Relaxed structures: InP0.5625Sb0.4375/In0.125Al0.5625Ga0.3125Sb on In0.125Al0.875Sb(001)

Each layer is strained to the substrate's lattice, and an alloy is one quasirandom cell.

Bulk In0.125Al0.5625Ga0.3125Sb, strained in its (001) plane (9 Al, 5 Ga, 2 In and 16 Sb atoms), relaxed in r2SCAN+rVV10:
32
Lattice="8.7823 0 0 0 8.7823 0 0 0 12.3525" pbc="T T T"
Al 4.379 8.769 0.749
Al 0.01 4.405 0.754
Al 4.382 4.405 0.752
In 0.014 8.77 0.752
Sb 2.197 4.389 2.319
Sb 6.587 4.483 2.258
Sb 6.506 8.693 2.326
Sb 2.279 0.002 2.39
Al 2.206 2.208 3.889
In 6.575 2.212 3.89
Al 2.207 6.574 3.887
Ga 6.575 6.575 3.893
Sb 4.4 6.582 5.429
Sb 8.772 6.588 5.415
Sb 0.078 2.195 5.488
Sb 4.308 2.193 5.503
Ga 0.007 4.405 6.965
Al 4.385 4.401 6.969
Ga 0.007 8.769 6.969
Ga 4.384 8.765 6.972
Sb 6.587 0.008 8.486
Sb 2.198 4.404 8.482
Sb 6.586 4.384 8.472
Sb 2.195 8.771 8.497
Al 2.208 2.208 10.007
Ga 6.576 2.206 10.005
Al 2.207 6.576 10.006
Al 6.574 6.576 10.007
Sb 8.773 2.275 11.502
Sb 0.009 6.505 11.484
Sb 4.402 2.197 11.57
Sb 4.38 6.586 11.553

A superlattice of the two layers (14 Al, 6 Ga, 28 In, 15 P and 33 Sb atoms), relaxed in r2SCAN:
96
Lattice="8.7823 0 0 0 8.7823 0 0 0 36.8153" pbc="T T T"
In 0.141 0.007 0.735
In 4.232 8.745 0.797
In 0.001 4.376 0.884
In 4.398 4.417 0.976
P 2.16 0.001 2.308
Sb 6.603 0.008 2.304
P 2.166 4.392 2.315
P 6.623 4.366 2.364
In 2.175 2.205 3.734
In 2.096 6.583 3.685
In 6.59 2.299 3.924
In 6.734 6.462 3.852
P 0.063 2.213 5.238
P 4.312 2.223 5.234
P 0.086 6.566 5.274
Sb 4.352 6.576 5.331
In 0.12 0.013 6.647
In 0.137 4.375 6.676
In 4.244 0.185 6.806
In 4.227 4.221 6.838
P 2.131 0.055 8.275
Sb 6.625 0.068 8.291
P 2.129 4.337 8.288
Sb 6.622 4.33 8.308
In 2.169 6.575 9.614
In 2.059 2.211 9.777
In 6.57 6.6 9.916
In 6.774 2.189 10.087
P 0.118 2.223 11.485
Sb 4.329 2.197 11.458
Sb 0.078 6.573 11.481
Sb 4.277 6.567 11.475
In 0.166 0.159 12.991
In 0.047 4.244 13.086
In 4.194 0.003 13.157
In 4.364 4.367 13.206
P 6.624 4.319 14.522
Sb 6.627 0.032 14.566
P 2.169 4.334 14.583
P 2.12 0.058 14.657
In 2.064 6.553 15.918
In 6.739 6.412 16.007
In 2.189 2.237 16.111
In 6.583 2.331 16.17
P 0.012 2.329 17.545
P 0.043 6.447 17.498
Sb 4.367 6.567 17.521
P 4.374 2.234 17.598
Al 0.045 4.399 18.8
In 0.011 8.769 18.787
Al 4.38 0.154 18.858
Al 4.35 4.255 18.925
Sb 6.616 4.461 20.329
Sb 6.519 8.723 20.403
Sb 2.262 0.026 20.469
Sb 2.166 4.369 20.454
Al 2.177 2.201 22.014
In 6.616 2.223 21.997
Al 2.211 6.585 21.964
Ga 6.575 6.572 21.95
Sb 4.405 6.589 23.51
Sb 8.772 6.594 23.496
Sb 0.081 2.193 23.635
Sb 4.319 2.192 23.587
Ga 0.01 4.421 25.078
Al 4.388 4.404 25.059
Ga 0.006 8.756 25.083
Ga 4.39 8.768 25.069
Sb 6.587 0.003 26.595
Sb 2.207 4.41 26.593
Sb 6.584 4.391 26.584
Sb 2.201 8.767 26.605
Al 2.211 2.206 28.12
Ga 6.579 2.202 28.116
Al 2.211 6.58 28.127
Al 6.576 6.583 28.124
Sb 8.775 2.265 29.623
Sb 0.008 6.517 29.611
Sb 4.407 2.189 29.687
Sb 4.387 6.596 29.669
Al -0.001 4.403 31.218
Al 4.398 4.409 31.204
Al 4.38 8.765 31.237
In 0.025 8.773 31.263
Sb 2.207 4.392 32.74
Sb 6.581 4.477 32.742
Sb 6.499 8.688 32.832
Sb 2.299 8.78 32.908
In 6.543 2.213 34.398
Al 2.235 2.257 34.352
Al 2.21 6.523 34.363
Ga 6.57 6.561 34.401
Sb 0.101 2.238 35.906
Sb 0.007 6.542 35.884
Sb 4.38 6.52 35.924
Sb 4.283 2.25 36.028
